Relaxed structures: Al0.5Ga0.5As/In0.6875Al0.0625Ga0.25As0.375P0.625 on GaAs(001)

Each layer is strained to the substrate's lattice, and an alloy is one quasirandom cell.

Bulk In0.6875Al0.0625Ga0.25As0.375P0.625, strained in its (001) plane (1 Al, 6 As, 4 Ga, 11 In and 10 P atoms), relaxed in r2SCAN+rVV10:
32
Lattice="7.9917 0 0 0 7.9917 0 0 0 11.9853" pbc="T T T"
In 7.915 4.014 0.717
In 4.049 3.963 0.776
In 7.948 7.969 0.802
Ga 4.052 0.011 0.866
P 2.087 7.99 2.159
As 1.975 4.007 2.268
P 5.923 7.985 2.36
As 5.99 4.012 2.479
In 1.981 1.927 3.756
Ga 6.001 1.923 3.765
In 2.036 6.074 3.807
Ga 5.964 6.081 3.816
P 7.888 1.968 5.155
P 7.888 6.021 5.177
As 4.084 1.9 5.265
P 4.108 6.11 5.289
In 7.947 0.011 6.721
In 4.041 4.035 6.738
In 7.927 3.98 6.689
Ga 4.051 7.966 6.749
P 2.095 7.976 8.072
P 5.905 0.079 8.212
P 1.984 4.014 8.183
P 5.988 3.908 8.33
In 2.047 1.959 9.655
Al 5.958 1.952 9.652
In 2.002 6.037 9.697
In 5.999 6.031 9.703
As 7.889 1.959 11.112
As 4.114 1.871 11.245
P 7.988 6.024 11.209
As 4.011 6.103 11.341

A superlattice of the two layers (13 Al, 33 As, 19 Ga, 16 In and 15 P atoms), relaxed in r2SCAN:
96
Lattice="7.9917 0 0 0 7.9917 0 0 0 34.9714" pbc="T T T"
Ga 7.946 4.002 0.638
Ga 4.034 4.044 0.702
Ga 4.037 7.943 0.743
Al 7.953 7.98 0.698
As 1.98 4.004 2.055
As 6.007 4.004 2.14
As 1.986 7.981 2.09
As 6.008 7.983 2.173
Al 1.996 2.004 3.492
Al 1.986 5.986 3.507
Al 5.995 2.004 3.554
Ga 6.003 5.987 3.569
As 0.015 2 4.945
As 3.98 2 4.94
As 3.979 5.992 4.945
As 0.017 5.991 4.966
Al 0.007 0.003 6.371
Al 3.989 0 6.369
Al 0.007 3.992 6.368
Ga 3.991 3.997 6.366
As 1.997 0.003 7.793
As 5.995 0.002 7.782
As 1.997 3.992 7.786
As 5.995 3.994 7.776
Al 1.995 2.004 9.206
Ga 5.994 2.004 9.207
Ga 1.996 5.987 9.203
Ga 5.995 5.988 9.202
As 0.003 2.012 10.63
As 3.991 2.005 10.612
As 0.002 5.984 10.63
As 3.994 5.99 10.614
Al 0.007 0.002 12.025
Ga 3.992 0.003 12.018
Ga 3.994 3.997 12.037
Ga 0.004 3.999 12.079
As 2.001 0.006 13.446
As 5.993 0.011 13.414
As 2.027 3.995 13.504
As 5.969 3.994 13.478
Ga 5.966 6.028 14.848
Al 2.023 1.973 14.909
Al 5.974 1.971 14.872
Al 2.027 6.024 14.892
As 7.974 1.988 16.245
As 7.972 6.012 16.214
As 4.021 1.879 16.336
As 4.021 6.11 16.326
In 4.043 3.999 17.824
In 7.921 4.017 17.851
Ga 4.043 7.986 17.915
In 7.953 7.978 17.895
P 2.095 7.968 19.244
As 1.999 4.028 19.366
P 5.91 7.986 19.428
As 5.963 4.016 19.561
In 1.993 1.926 20.826
Ga 5.989 1.924 20.846
In 2.037 6.079 20.918
Ga 5.957 6.087 20.898
P 7.891 1.969 22.226
P 7.879 6.022 22.269
As 4.082 1.898 22.358
P 4.112 6.113 22.389
In 7.945 0.018 23.809
In 4.04 4.034 23.834
In 7.924 3.976 23.778
Ga 4.05 7.969 23.846
P 2.094 7.978 25.168
P 5.904 0.081 25.307
P 1.982 4.014 25.28
P 5.988 3.907 25.428
Al 5.955 1.95 26.75
In 2.051 1.959 26.755
In 2.006 6.039 26.798
In 5.995 6.034 26.804
As 7.887 1.944 28.203
P 7.988 6.033 28.304
As 4.118 1.867 28.353
As 4.012 6.101 28.456
In 7.913 4.009 29.771
In 4.054 3.955 29.88
In 7.946 7.968 29.9
Ga 4.054 0.013 29.973
P 2.083 0.006 31.265
As 1.954 3.987 31.337
P 5.929 7.982 31.478
As 6.02 4.002 31.559
In 1.956 1.937 32.867
Ga 6.029 1.934 32.876
In 2.014 6.051 32.87
Ga 5.984 6.054 32.914
As 4.086 1.982 34.345
P 7.89 1.959 34.337
P 4.086 6.011 34.339
P 7.904 6.027 34.313
